Monoclinic BaSrHfPtO6 from first principles

BaSrHfPtO6 was built from Sr2HfPtO6 (C2/m; itself a constructed crystal) by replacing 50% of the Sr by Ba in an ordered pattern.

How was it computed?
The geometry is from r2SCAN (our DFT code, 500 eV cutoff) under symmetry constraints. Single-point runs followed with the hybrid HSE06 (VASP). Values from PBEsol (our DFT code) follow a separate relaxation.

Computing times, on virtual CPUs of a shared AMD EPYC server
Method | k-points | One run
r2SCAN (our DFT code) | 6×6×5 | 1.7 min on 1 CPU
PBEsol (our DFT code) | 6×6×5 | 55 s on 1 CPU
MS0 (VASP) | 6×6×5 | not given
r2SCAN+D3(BJ)-ATM (our DFT code) | 6×6×5 | 61 s on 1 CPU
HSE06 (VASP) | 3×3×3 | not given
RS-DDH (VASP) | 3×3×3 | not given
One run is the wall time to compute the 10-atom cell from scratch, at fixed geometry with those k-points, plus any analysis of its bands, orbitals and charges, which differs between methods. One run of RS-DDH (VASP) leaves out the run for its permittivity.

Spin-orbit coupling is left out of the properties listed below, though the crystal holds Pt.

Where are the atoms?
The crystal is monoclinic (Cm). Its primitive cell in fractional coordinates:
a, b, c = 5.739, 5.739, 5.751 Å; α, β, γ = 120.05°, 120.05°, 59.98°
O 0.2472 0.2472 0.2689
O 0.7528 0.7528 0.7201
O 0.7637 0.2643 0.77
O 0.2304 0.7419 0.2364
O 0.7419 0.2304 0.2364
O 0.2643 0.7637 0.77
Ba 0.2502 0.2502 0.7502
Sr 0.7496 0.7496 0.2481
Hf 0.5 0.5 0.5
Pt 0.9999 0.9999 0

What does the calculation predict?
Property | r2SCAN | HSE06 | PBEsol
Band gap (eV) | 2.20 | 3.50 | 1.80
Formation energy (eV/atom) | −2.690 | n/a | −2.524
Volume per atom (Å³) | 13.38 | n/a | 13.17
Mean static permittivity | n/a | n/a | 22.9

In r2SCAN the gap is nearly direct; the valence edge is mainly O p and Pt d; the conduction edge is mainly Pt d and O p.

What is known of its stability?
At 0 K, r2SCAN finds a vibration that is very soft or unstable, though PBEsol finds no imaginary vibration at the zone centre. Its r2SCAN energy of mixing from Sr2HfPtO6 and Ba2HfPtO6 in the C2/m structure is +12 meV/atom.